Relaxed surfaces of Li2Sm2Zn15 (R-3m)

Miller indices refer to the conventional cell with roughly a = 9.1 Å, c = 13.1 Å. A slab's termination, or an adsorbate's site, needn't be the most stable one. Unless it was free, the lattice is the bulk crystal's, which may come from another functional.

A (0001) slab with H added as an adsorbate (HLi4Sm4Zn30), relaxed in r2SCAN with the first 19 atoms held:
39
Lattice="8.9833 0 0 -4.4916 7.7798 0 0 0 22.8565" pbc="T T F"
Li 0 5.187 6.118
Zn 2.326 1.343 7.257
Zn 6.657 1.343 7.257
Zn 0 2.673 7.253
Zn 4.492 5.093 7.257
Zn -2.177 6.443 7.253
Zn 2.177 6.443 7.253
Zn -2.205 3.913 7.514
Zn 2.205 3.913 7.514
Zn 0 7.733 7.514
Li 0 0 7.618
Sm 4.492 2.593 9.42
Zn 2.667 0 9.504
Zn 6.316 0 9.504
Zn -1.334 2.31 9.504
Zn 1.334 2.31 9.504
Zn -3.158 5.47 9.504
Zn 3.158 5.47 9.504
Sm 0 5.187 9.588
Li 0.001 -0.001 10.507
Zn -2.236 3.89 11.475
Zn 2.227 3.901 11.483
Zn 0.005 7.771 11.475
Zn 6.706 1.315 11.64
Zn 2.256 1.29 11.66
Zn 4.502 5.181 11.66
Zn 0 2.606 11.851
Zn -2.202 6.458 11.855
Zn 2.235 6.476 11.851
Li 4.485 2.597 12.876
Sm 0.016 5.178 13.643
Sm 8.981 0.001 13.728
Zn 5.787 0.155 13.857
Zn 3.17 0.266 13.891
Zn 1.837 2.606 13.866
Zn 7.25 2.691 13.857
Zn 3.154 4.886 13.866
Zn 5.847 4.901 13.891
H 7.081 1.098 14.679

A (0001) slab with H added as an adsorbate (HLi4Sm4Zn30), relaxed in r2SCAN with the first 19 atoms held:
39
Lattice="8.9833 0 0 -4.4916 7.7798 0 0 0 22.8565" pbc="T T F"
Li 0 5.187 6.118
Zn 2.326 1.343 7.257
Zn 6.657 1.343 7.257
Zn 0 2.673 7.253
Zn 4.492 5.093 7.257
Zn -2.177 6.443 7.253
Zn 2.177 6.443 7.253
Zn -2.205 3.913 7.514
Zn 2.205 3.913 7.514
Zn 0 7.733 7.514
Li 0 0 7.618
Sm 4.492 2.593 9.42
Zn 2.667 0 9.504
Zn 6.316 0 9.504
Zn -1.334 2.31 9.504
Zn 1.334 2.31 9.504
Zn -3.158 5.47 9.504
Zn 3.158 5.47 9.504
Sm 0 5.187 9.588
Li 4.492 7.769 10.487
Zn -2.212 3.9 11.52
Zn 2.215 3.9 11.52
Zn 0.002 7.756 11.474
Zn 4.493 5.166 11.647
Zn 2.246 1.301 11.691
Zn 6.741 1.301 11.693
Zn 0.001 2.618 11.701
Zn -2.214 6.463 11.86
Zn 2.215 6.465 11.86
Li 4.493 2.587 12.92
Sm 0 5.107 13.642
Sm 0 0.063 13.7
Zn 3.19 0.231 13.876
Zn 5.796 0.234 13.879
Zn 1.879 2.608 13.908
Zn 7.107 2.607 13.913
Zn 3.164 4.916 13.884
Zn 5.821 4.912 13.884
H -0.015 2.585 14.411
